Relaxed structures from a DFT study of these cases:
- 1-hexene adsorbed on bare W(110)
- the reaction BuCHCH2 → C6H11* + H* (by C-H scission; BuCHCH2 = 1-hexene) on bare W(110)

They can include metastable forms and reference structures, such as a clean host or a free molecule. Learned potentials proposed many of the starting structures, and made any amorphous part.

A slab (C6H12W64), relaxed in r2SCAN+rVV10 with the first 32 atoms held:
82
Lattice="10.9511 0 0 -3.6504 10.3248 0 0 0 27.5" pbc="T T F"
W 0.913 1.291 6
W 3.65 1.291 6
W 6.388 1.291 6
W 9.126 1.291 6
W 0 3.872 6
W 2.738 3.872 6
W 5.476 3.872 6
W 8.213 3.872 6
W -0.913 6.453 6
W 1.825 6.453 6
W 4.563 6.453 6
W 7.301 6.453 6
W -1.825 9.034 6
W 0.913 9.034 6
W 3.65 9.034 6
W 6.388 9.034 6
W 0 0 8.235
W 2.738 0 8.235
W 5.476 0 8.235
W 8.213 0 8.235
W -0.913 2.581 8.235
W 1.825 2.581 8.235
W 4.563 2.581 8.235
W 7.301 2.581 8.235
W -1.825 5.162 8.235
W 0.913 5.162 8.235
W 3.65 5.162 8.235
W 6.388 5.162 8.235
W -2.738 7.744 8.235
W 0 7.744 8.235
W 2.738 7.744 8.235
W 5.476 7.744 8.235
W 0.913 1.29 10.482
W 3.651 1.287 10.475
W 6.389 1.294 10.47
W 9.123 1.297 10.48
W -0.007 3.873 10.481
W 2.719 3.856 10.455
W 5.472 3.881 10.478
W 8.207 3.877 10.48
W -0.912 6.453 10.478
W 1.826 6.453 10.491
W 4.56 6.456 10.481
W 7.296 6.458 10.486
W -1.821 9.032 10.476
W 0.921 9.027 10.485
W 3.661 9.033 10.493
W 6.4 9.045 10.46
W 5.476 0.009 12.642
W 8.21 0.031 12.643
W -0.913 2.59 12.639
W 1.819 2.582 12.628
W 4.572 2.568 12.627
W 7.281 2.612 12.638
W 3.633 5.13 12.635
W 0.917 5.174 12.646
W 9.116 5.17 12.645
W 8.209 7.741 12.641
W -0.918 10.322 12.64
W 7.295 10.307 12.621
W 6.384 5.181 12.68
W 0.004 7.745 12.651
W 5.442 7.734 12.705
W 2.711 7.795 12.714
C 4.887 6.081 14.376
H 4 5.36 14.585
C 4.375 7.496 14.584
H 3.241 7.435 14.71
H 4.671 10.254 14.973
H 5.643 5.743 15.1
H 2.349 9.51 15.491
H 6.509 1.644 15.7
H 6.012 8.231 15.732
C 4.919 8.261 15.791
C 4.457 9.702 15.921
C 2.995 9.892 16.296
C 6.303 1.023 16.578
H 4.639 7.721 16.707
H 5.09 10.214 16.655
H 5.248 1.145 16.825
H 2.774 9.277 17.176
H 6.897 1.41 17.409

A slab (C6H12W64), relaxed in r2SCAN+rVV10 with the first 32 atoms held:
82
Lattice="10.9511 0 0 -3.6504 10.3248 0 0 0 27.5" pbc="T T F"
W 0.913 1.291 6
W 3.65 1.291 6
W 6.388 1.291 6
W 9.126 1.291 6
W 0 3.872 6
W 2.738 3.872 6
W 5.476 3.872 6
W 8.213 3.872 6
W -0.913 6.453 6
W 1.825 6.453 6
W 4.563 6.453 6
W 7.301 6.453 6
W -1.825 9.034 6
W 0.913 9.034 6
W 3.65 9.034 6
W 6.388 9.034 6
W 0 0 8.235
W 2.738 0 8.235
W 5.476 0 8.235
W 8.213 0 8.235
W -0.913 2.581 8.235
W 1.825 2.581 8.235
W 4.563 2.581 8.235
W 7.301 2.581 8.235
W -1.825 5.162 8.235
W 0.913 5.162 8.235
W 3.65 5.162 8.235
W 6.388 5.162 8.235
W -2.738 7.744 8.235
W 0 7.744 8.235
W 2.738 7.744 8.235
W 5.476 7.744 8.235
W 0.912 1.293 10.474
W 3.642 1.276 10.457
W 6.374 1.296 10.49
W 9.124 1.29 10.475
W 0.002 3.873 10.475
W 2.751 3.865 10.489
W 5.479 3.879 10.472
W 8.213 3.872 10.485
W 4.567 6.449 10.481
W -0.91 6.45 10.482
W 1.828 6.451 10.478
W 7.315 6.46 10.464
W -1.826 9.031 10.484
W 0.917 9.032 10.48
W 3.648 9.034 10.473
W 6.387 9.033 10.48
W 2.744 0.004 12.622
W 7.36 2.541 12.649
W -0.901 2.58 12.641
W 1.818 2.58 12.629
W 0.915 5.162 12.648
W 9.125 5.158 12.646
W 0 7.736 12.643
W 2.746 7.736 12.644
W 8.212 7.735 12.638
W 5.47 7.752 12.627
W -3.641 10.322 12.641
W 1.829 10.319 12.647
W 4.576 10.311 12.643
W 6.395 5.141 12.656
W 3.623 5.182 12.664
W 4.574 2.585 12.75
C 4.959 4.279 14.347
H 5.922 4.814 14.656
H 4.118 4.896 14.773
H 7.104 2.492 14.872
C 4.946 2.873 14.876
H 5.651 0.313 15.03
H 8.101 0.292 15.365
C 6.202 2.339 15.524
H 4.06 2.665 15.479
H 3.149 8.508 15.822
C 6.103 0.866 15.883
C 7.425 0.211 16.236
H 6.462 2.92 16.423
C 3.623 9.076 16.63
H 5.38 0.741 16.699
H 4.591 8.615 16.833
H 7.917 0.776 17.036
H 3 8.972 17.521

A slab (C6H12W64), relaxed in r2SCAN+rVV10 with the first 32 atoms held:
82
Lattice="10.9511 0 0 -3.6504 10.3248 0 0 0 27.5" pbc="T T F"
W 0.913 1.291 6
W 3.65 1.291 6
W 6.388 1.291 6
W 9.126 1.291 6
W 0 3.872 6
W 2.738 3.872 6
W 5.476 3.872 6
W 8.213 3.872 6
W -0.913 6.453 6
W 1.825 6.453 6
W 4.563 6.453 6
W 7.301 6.453 6
W -1.825 9.034 6
W 0.913 9.034 6
W 3.65 9.034 6
W 6.388 9.034 6
W 0 0 8.235
W 2.738 0 8.235
W 5.476 0 8.235
W 8.213 0 8.235
W -0.913 2.581 8.235
W 1.825 2.581 8.235
W 4.563 2.581 8.235
W 7.301 2.581 8.235
W -1.825 5.162 8.235
W 0.913 5.162 8.235
W 3.65 5.162 8.235
W 6.388 5.162 8.235
W -2.738 7.744 8.235
W 0 7.744 8.235
W 2.738 7.744 8.235
W 5.476 7.744 8.235
W 0.906 1.289 10.478
W 3.647 1.285 10.472
W 6.38 1.294 10.475
W 9.121 1.292 10.474
W -0.001 3.873 10.47
W 2.735 3.864 10.486
W 5.464 3.88 10.49
W 8.209 3.877 10.472
W 1.838 6.444 10.49
W -0.909 6.453 10.474
W 4.569 6.458 10.485
W 7.314 6.457 10.469
W -1.824 9.033 10.481
W 0.914 9.032 10.475
W 3.645 9.037 10.471
W 6.384 9.038 10.486
W 5.474 0.01 12.644
W 8.204 0.008 12.641
W 1.785 2.583 12.643
W 7.302 2.581 12.639
W 10.02 2.582 12.629
W 0.897 5.177 12.63
W 9.123 5.158 12.644
W -2.734 7.739 12.634
W 0.002 7.745 12.645
W 2.733 7.759 12.64
W 5.46 7.781 12.623
W -0.907 10.315 12.627
W 7.301 10.319 12.637
W 4.584 2.585 12.671
W 6.405 5.15 12.662
W 3.67 5.152 12.763
C 4.149 3.954 14.637
C 5.016 5.144 14.586
H 1.514 2.861 14.717
H 4.805 3.017 14.671
H 6.116 4.878 14.696
H 4.797 5.956 15.277
H 2.704 1.758 15.498
C 2.16 2.699 15.628
H -0.38 1.504 15.675
C 3.115 3.866 15.748
H 2.549 4.804 15.784
H 0.764 0.46 16.515
C 0.211 1.4 16.591
H 3.645 3.786 16.708
C 1.154 2.581 16.766
H 0.583 3.514 16.831
H 10.465 1.318 17.427
H 1.708 2.487 17.706

A slab (C6H12W64), relaxed in r2SCAN+rVV10 with the first 32 atoms held:
82
Lattice="10.9511 0 0 -3.6504 10.3248 0 0 0 27.5" pbc="T T F"
W 0.913 1.291 6
W 3.65 1.291 6
W 6.388 1.291 6
W 9.126 1.291 6
W 0 3.872 6
W 2.738 3.872 6
W 5.476 3.872 6
W 8.213 3.872 6
W -0.913 6.453 6
W 1.825 6.453 6
W 4.563 6.453 6
W 7.301 6.453 6
W -1.825 9.034 6
W 0.913 9.034 6
W 3.65 9.034 6
W 6.388 9.034 6
W 0 0 8.235
W 2.738 0 8.235
W 5.476 0 8.235
W 8.213 0 8.235
W -0.913 2.581 8.235
W 1.825 2.581 8.235
W 4.563 2.581 8.235
W 7.301 2.581 8.235
W -1.825 5.162 8.235
W 0.913 5.162 8.235
W 3.65 5.162 8.235
W 6.388 5.162 8.235
W -2.738 7.744 8.235
W 0 7.744 8.235
W 2.738 7.744 8.235
W 5.476 7.744 8.235
W 0.895 1.275 10.455
W 3.647 1.299 10.479
W 6.381 1.297 10.48
W 9.119 1.292 10.481
W 0.001 3.871 10.491
W 2.734 3.875 10.48
W 5.471 3.877 10.486
W 8.213 3.872 10.479
W -0.905 6.445 10.485
W 1.836 6.453 10.493
W 4.575 6.463 10.459
W 7.304 6.451 10.476
W -1.825 9.031 10.475
W 0.913 9.037 10.471
W 3.648 9.041 10.48
W 6.388 9.034 10.481
W 5.456 0.031 12.638
W 8.213 0.009 12.639
W 10.943 0 12.629
W 1.809 2.548 12.635
W -0.908 2.592 12.645
W 7.291 2.59 12.645
W 6.383 5.162 12.642
W 5.469 7.727 12.621
W 8.207 7.742 12.64
W 0 7.752 12.643
W 2.736 7.775 12.643
W -0.905 10.312 12.628
W 4.558 2.602 12.681
W -1.823 5.164 12.651
W 0.885 5.213 12.71
W 3.617 5.155 12.704
C 3.057 3.505 14.377
H 2.169 2.784 14.586
C 2.544 4.919 14.579
H 1.407 4.857 14.697
H 2.837 7.68 14.977
H 3.812 3.171 15.103
H 0.505 6.955 15.429
H 4.165 5.66 15.746
H 1.049 9.409 15.731
C 3.071 5.685 15.793
C 2.601 7.124 15.918
C 1.13 7.312 16.261
C 0.789 8.761 16.573
H 2.782 5.144 16.706
H 3.216 7.633 16.669
H -0.277 8.888 16.766
H 0.88 6.674 17.117
H 1.341 9.113 17.448

A slab (C6H12W64), relaxed in r2SCAN+rVV10 with the first 32 atoms held:
82
Lattice="10.9511 0 0 -3.6504 10.3248 0 0 0 27.5" pbc="T T F"
W 0.913 1.291 6
W 3.65 1.291 6
W 6.388 1.291 6
W 9.126 1.291 6
W 0 3.872 6
W 2.738 3.872 6
W 5.476 3.872 6
W 8.213 3.872 6
W -0.913 6.453 6
W 1.825 6.453 6
W 4.563 6.453 6
W 7.301 6.453 6
W -1.825 9.034 6
W 0.913 9.034 6
W 3.65 9.034 6
W 6.388 9.034 6
W 0 0 8.235
W 2.738 0 8.235
W 5.476 0 8.235
W 8.213 0 8.235
W -0.913 2.581 8.235
W 1.825 2.581 8.235
W 4.563 2.581 8.235
W 7.301 2.581 8.235
W -1.825 5.162 8.235
W 0.913 5.162 8.235
W 3.65 5.162 8.235
W 6.388 5.162 8.235
W -2.738 7.744 8.235
W 0 7.744 8.235
W 2.738 7.744 8.235
W 5.476 7.744 8.235
W 0.904 1.266 10.451
W 3.651 1.293 10.488
W 6.378 1.295 10.488
W 9.122 1.29 10.478
W 0.011 3.871 10.476
W 2.739 3.876 10.479
W 5.47 3.878 10.491
W 8.216 3.873 10.47
W -0.9 6.447 10.481
W 1.834 6.449 10.488
W 4.569 6.471 10.459
W 7.307 6.454 10.477
W -1.822 9.029 10.478
W 0.912 9.036 10.479
W 3.646 9.036 10.481
W 6.389 9.034 10.483
W 2.748 0.003 12.643
W 1.797 2.544 12.617
W 10.015 2.577 12.623
W -1.808 5.149 12.629
W 6.42 5.17 12.625
W -2.73 7.74 12.644
W 0.006 7.75 12.632
W 2.742 7.747 12.637
W 5.467 7.728 12.63
W 4.564 10.321 12.646
W 7.302 10.314 12.628
W 5.477 0.013 12.654
W 4.62 2.587 12.721
W 7.304 2.596 12.651
W 0.94 5.15 12.728
W 3.673 5.148 12.696
C 2.21 4.015 14.386
H 1.884 2.902 14.543
C 3.711 4.007 14.551
H 0.571 5.506 14.744
H 4.083 2.957 14.762
C 1.314 4.831 15.302
H 4.129 4.619 15.354
H -0.147 3.299 15.635
H 1.926 5.561 15.84
C 0.458 3.986 16.242
H 2.018 2.576 16.719
H -0.25 4.637 16.765
C 1.284 3.195 17.249
H -0.134 1.58 17.511
H 1.859 3.889 17.871
C 0.412 2.302 18.122
H -0.323 2.891 18.675
H 1.011 1.747 18.845

A slab (C6H12W64), relaxed in r2SCAN+rVV10 with the first 32 atoms held:
82
Lattice="10.9511 0 0 -3.6504 10.3248 0 0 0 27.5" pbc="T T F"
W 0.913 1.291 6
W 3.65 1.291 6
W 6.388 1.291 6
W 9.126 1.291 6
W 0 3.872 6
W 2.738 3.872 6
W 5.476 3.872 6
W 8.213 3.872 6
W -0.913 6.453 6
W 1.825 6.453 6
W 4.563 6.453 6
W 7.301 6.453 6
W -1.825 9.034 6
W 0.913 9.034 6
W 3.65 9.034 6
W 6.388 9.034 6
W 0 0 8.235
W 2.738 0 8.235
W 5.476 0 8.235
W 8.213 0 8.235
W -0.913 2.581 8.235
W 1.825 2.581 8.235
W 4.563 2.581 8.235
W 7.301 2.581 8.235
W -1.825 5.162 8.235
W 0.913 5.162 8.235
W 3.65 5.162 8.235
W 6.388 5.162 8.235
W -2.738 7.744 8.235
W 0 7.744 8.235
W 2.738 7.744 8.235
W 5.476 7.744 8.235
W 0.913 1.287 10.476
W 3.649 1.295 10.47
W 6.384 1.297 10.483
W 9.125 1.29 10.483
W -0.018 3.855 10.455
W 2.734 3.88 10.48
W 5.469 3.878 10.48
W 8.207 3.873 10.481
W -0.911 6.453 10.491
W 1.82 6.457 10.48
W 4.559 6.459 10.486
W 7.301 6.453 10.478
W -1.818 9.027 10.485
W 0.922 9.034 10.491
W 3.666 9.045 10.458
W 6.392 9.032 10.477
W 2.748 0.01 12.648
W 5.471 0.034 12.628
W 1.835 2.568 12.63
W 4.543 2.611 12.645
W 7.299 2.588 12.644
W 10.03 2.583 12.629
W 0.897 5.129 12.635
W -1.821 5.173 12.644
W 6.378 5.168 12.645
W 5.472 7.74 12.642
W 4.552 10.308 12.626
W 7.297 10.324 12.64
W 3.646 5.182 12.68
W -2.736 7.746 12.652
W 2.703 7.737 12.7
W -0.027 7.798 12.719
C 2.141 6.091 14.372
H 1.259 5.358 14.576
C 1.613 7.501 14.56
H 0.465 7.421 14.654
H 2.893 5.759 15.1
H 1.978 9.396 15.507
C 2.044 8.332 15.768
H 3.104 8.137 15.958
H 0.836 5.972 16.799
H 0.163 8.379 16.791
C 1.195 8.091 17.021
H 3.327 6.205 17.249
C 1.213 6.663 17.561
H 1.539 8.776 17.803
C 2.583 6.208 18.048
H 0.501 6.601 18.389
H 2.541 5.198 18.457
H 2.955 6.871 18.833

A slab (C6H12W64), relaxed in r2SCAN+rVV10 with the first 32 atoms held:
82
Lattice="10.9511 0 0 -3.6504 10.3248 0 0 0 27.5" pbc="T T F"
W 0.913 1.291 6
W 3.65 1.291 6
W 6.388 1.291 6
W 9.126 1.291 6
W 0 3.872 6
W 2.738 3.872 6
W 5.476 3.872 6
W 8.213 3.872 6
W -0.913 6.453 6
W 1.825 6.453 6
W 4.563 6.453 6
W 7.301 6.453 6
W -1.825 9.034 6
W 0.913 9.034 6
W 3.65 9.034 6
W 6.388 9.034 6
W 0 0 8.235
W 2.738 0 8.235
W 5.476 0 8.235
W 8.213 0 8.235
W -0.913 2.581 8.235
W 1.825 2.581 8.235
W 4.563 2.581 8.235
W 7.301 2.581 8.235
W -1.825 5.162 8.235
W 0.913 5.162 8.235
W 3.65 5.162 8.235
W 6.388 5.162 8.235
W -2.738 7.744 8.235
W 0 7.744 8.235
W 2.738 7.744 8.235
W 5.476 7.744 8.235
W 3.633 1.275 10.446
W 0.907 1.292 10.476
W 6.385 1.288 10.469
W 9.112 1.303 10.492
W 0.003 3.869 10.482
W 2.742 3.871 10.49
W 5.487 3.872 10.483
W 8.212 3.889 10.473
W 1.838 6.442 10.491
W 4.571 6.447 10.49
W -0.907 6.454 10.482
W 7.315 6.468 10.453
W -1.825 9.036 10.481
W 0.913 9.025 10.476
W 3.654 9.033 10.47
W 6.384 9.043 10.477
W 0.018 0.011 12.639
W 4.541 2.528 12.613
W 1.842 2.571 12.64
W 9.106 5.176 12.632
W -0.009 7.743 12.644
W 2.748 7.729 12.647
W 8.205 7.731 12.629
W 5.473 7.776 12.621
W -0.917 10.316 12.629
W 1.832 10.292 12.605
W 8.215 0.018 12.667
W -0.898 2.577 12.66
W 0.942 5.162 12.678
W 3.65 5.2 12.725
W 6.38 5.184 12.684
W 7.287 2.574 12.77
H -0.552 4.264 13.726
C 5.749 3.307 14.429
H 4.831 2.62 14.593
C 5.323 4.741 14.555
H 4.215 4.792 14.777
H 8.268 0.168 14.852
C 6.948 2.658 14.979
H 5.907 0.81 15.345
H 5.794 5.334 15.344
H 7.633 3.355 15.462
C 6.741 1.384 15.779
C 7.954 0.481 15.879
H 8.82 1.04 16.249
H 3.237 8.969 16.265
H 4.948 8.91 16.701
C 4.062 9.547 16.689
H 6.429 1.649 16.801
H 3.807 9.793 17.722
